Relaxed structures from a DFT study of these cases:
- a single Ir adatom on bare RuO2(110)
- a 2-atom Ir cluster on bare RuO2(110)
- a 3-atom Ir cluster on bare RuO2(110)
- a 4-atom Ir cluster on bare RuO2(110)
- a 5-atom Ir cluster on bare RuO2(110)
- a 6-atom Ir cluster on bare RuO2(110)

They can include metastable forms and reference structures, such as a clean host or a free molecule. Learned potentials proposed many of the starting structures, and made any amorphous part.

A slab (Ir6O72Ru36, net moment 4.3 μB), relaxed in r2SCAN+rVV10 with the first 36 atoms held:
114
Lattice="11.253 0 0 -4.1649 10.4539 0 0 0 27.3" pbc="T T F"
O 0 0 2
O 8.684 1.742 2
O 6.114 3.484 2
O 3.544 5.227 2
O 0.975 6.969 2
O -1.595 8.711 2
O 2.367 0.725 3.229
Ru 4.342 0.871 3.229
Ru 9.968 0.871 3.229
O 6.316 1.017 3.229
O -0.202 2.467 3.229
Ru 1.772 2.613 3.229
Ru 7.399 2.613 3.229
O 3.747 2.759 3.229
O 8.481 4.21 3.229
Ru -0.797 4.356 3.229
Ru 4.829 4.356 3.229
O 1.177 4.502 3.229
O 5.912 5.952 3.229
Ru 2.259 6.098 3.229
Ru 7.886 6.098 3.229
O -1.393 6.244 3.229
O 3.342 7.694 3.229
Ru -0.31 7.84 3.229
Ru 5.316 7.84 3.229
O 7.291 7.986 3.229
O 0.772 9.437 3.229
Ru -2.88 9.582 3.229
Ru 2.747 9.582 3.229
O 4.721 9.728 3.229
O 0 0 4.457
O 8.684 1.742 4.457
O 6.114 3.484 4.457
O 3.544 5.227 4.457
O 0.975 6.969 4.457
O -1.595 8.711 4.457
O 4.334 0.876 5.1
O 1.769 2.616 5.102
O -0.794 4.354 5.102
O 7.894 6.092 5.1
O 5.318 7.839 5.104
O 2.745 9.584 5.104
Ru 3.052 1.745 6.329
Ru 0.487 3.485 6.331
Ru -2.078 5.224 6.329
Ru 6.599 6.97 6.331
Ru 4.032 8.711 6.34
Ru 1.464 10.452 6.33
Ru -0.002 0.003 6.41
O 1.976 0.146 6.383
O 6.709 1.597 6.382
Ru 8.688 1.741 6.411
O -0.594 1.89 6.376
O 4.14 3.337 6.383
Ru 6.114 3.484 6.414
O 8.088 3.631 6.383
O 1.569 5.079 6.376
Ru 3.54 5.228 6.411
O 5.519 5.371 6.382
O -1.001 6.823 6.383
Ru 0.977 6.966 6.411
O 2.949 7.115 6.374
O 7.685 8.566 6.382
Ru -1.595 8.711 6.414
O 0.378 8.857 6.382
O 5.114 10.307 6.374
O 4.333 0.877 7.563
O 1.766 2.618 7.589
O -0.791 4.351 7.589
O 7.894 6.092 7.563
O 5.339 7.825 7.563
O 2.724 9.598 7.563
O 0.018 0.021 8.333
O 8.697 1.766 8.334
O 3.531 5.203 8.334
O 0.957 6.948 8.334
O 6.114 3.485 8.362
O -1.595 8.711 8.362
O 3.35 7.706 9.337
O 4.713 9.717 9.337
Ru 4.307 0.894 9.417
Ru 1.75 2.628 9.443
Ru -0.775 4.34 9.443
Ru 7.92 6.074 9.417
Ru 5.321 7.837 9.491
Ru 2.742 9.586 9.491
Ru 9.946 0.837 9.551
O 6.264 1.017 9.575
Ru 7.379 2.597 9.634
Ru 4.849 4.372 9.633
O 5.964 5.951 9.575
Ru 2.282 6.132 9.551
Ru -0.302 7.865 9.634
O 7.311 7.938 9.575
O 0.753 9.485 9.575
Ru -2.887 9.558 9.634
O 2.337 0.756 9.656
O -0.213 2.45 9.726
O 3.706 2.776 9.656
O 8.522 4.193 9.656
O 1.188 4.518 9.726
O -1.362 6.212 9.656
O 6.114 3.484 10.744
O -1.595 8.711 10.744
O 8.492 1.508 10.916
O 3.736 5.461 10.916
O 1.122 7.234 10.916
O 6.942 10.189 10.916
Ir 4.334 7.007 11.941
Ir 2.336 8.362 11.941
Ir 5.727 9.061 11.942
Ir 3.73 10.416 11.942
Ir 5.005 8.05 14.01
Ir 3.058 9.372 14.009

A slab (Ir6O72Ru36, net moment 2.3 μB), relaxed in RPBE with the first 36 atoms held:
114
Lattice="11.253 0 0 -4.1649 10.4539 0 0 0 27.3" pbc="T T F"
O 0 0 2
O 8.684 1.742 2
O 6.114 3.484 2
O 3.544 5.227 2
O 0.975 6.969 2
O -1.595 8.711 2
O 2.367 0.725 3.229
Ru 4.342 0.871 3.229
Ru 9.968 0.871 3.229
O 6.316 1.017 3.229
O -0.202 2.467 3.229
Ru 1.772 2.613 3.229
Ru 7.399 2.613 3.229
O 3.747 2.759 3.229
O 8.481 4.21 3.229
Ru -0.797 4.356 3.229
Ru 4.829 4.356 3.229
O 1.177 4.502 3.229
O 5.912 5.952 3.229
Ru 2.259 6.098 3.229
Ru 7.886 6.098 3.229
O -1.393 6.244 3.229
O 3.342 7.694 3.229
Ru -0.31 7.84 3.229
Ru 5.316 7.84 3.229
O 7.291 7.986 3.229
O 0.772 9.437 3.229
Ru -2.88 9.582 3.229
Ru 2.747 9.582 3.229
O 4.721 9.728 3.229
O 0 0 4.457
O 8.684 1.742 4.457
O 6.114 3.484 4.457
O 3.544 5.227 4.457
O 0.975 6.969 4.457
O -1.595 8.711 4.457
O 4.331 0.878 5.148
O 1.766 2.617 5.149
O -0.791 4.352 5.148
O 7.896 6.091 5.148
O 5.32 7.838 5.153
O 2.744 9.584 5.153
Ru 5.626 0 6.396
O 1.967 0.142 6.445
O 6.713 1.6 6.441
Ru 3.048 1.748 6.399
O -0.598 1.883 6.441
O 4.141 3.347 6.445
Ru 0.488 3.484 6.403
O 8.087 3.622 6.445
O 1.573 5.085 6.441
Ru -2.072 5.22 6.399
O 5.515 5.368 6.44
O -0.992 6.827 6.445
Ru 6.602 6.968 6.396
O 2.948 7.113 6.435
O 7.686 8.57 6.44
Ru 4.031 8.711 6.409
O 0.377 8.852 6.44
O 5.115 10.309 6.435
Ru 11.25 0.001 6.46
Ru 8.686 1.739 6.461
Ru 6.114 3.484 6.469
Ru 3.542 5.229 6.46
Ru 0.978 6.968 6.46
Ru -1.595 8.711 6.469
O 4.328 0.88 7.645
O 7.9 6.088 7.645
O 1.758 2.623 7.683
O -0.783 4.346 7.683
O 5.337 7.826 7.661
O 2.727 9.596 7.661
O 0.006 0.007 8.434
O 8.688 1.749 8.435
O 6.114 3.484 8.45
O 3.539 5.219 8.435
O 0.969 6.962 8.434
O -1.595 8.711 8.449
Ru 4.295 0.902 9.542
Ru 7.932 6.066 9.542
O 3.356 7.715 9.514
O 4.707 9.707 9.514
Ru 1.711 2.655 9.589
Ru -0.736 4.314 9.589
Ru 5.325 7.834 9.633
Ru 2.739 9.588 9.633
Ru 9.936 0.822 9.689
O 6.249 1.017 9.697
O 5.979 5.952 9.697
Ru 2.292 6.146 9.689
O 7.316 7.924 9.697
O 0.747 9.499 9.697
O 2.335 0.78 9.755
Ru 7.386 2.591 9.754
O 3.683 2.769 9.755
O 8.545 4.2 9.755
Ru 4.842 4.378 9.754
O -1.36 6.188 9.755
Ru -0.294 7.86 9.754
Ru -2.896 9.563 9.754
O -0.24 2.411 9.87
O 1.215 4.557 9.87
O 6.114 3.484 10.851
O -1.595 8.711 10.851
O 8.443 1.519 11.152
O 3.785 5.45 11.153
O 1.094 7.276 11.152
O 6.97 10.147 11.153
Ir 4.327 6.993 12.192
Ir 2.326 8.351 12.191
Ir 5.737 9.071 12.192
Ir 3.737 10.43 12.192
Ir 5.018 8.041 14.285
Ir 3.045 9.381 14.285
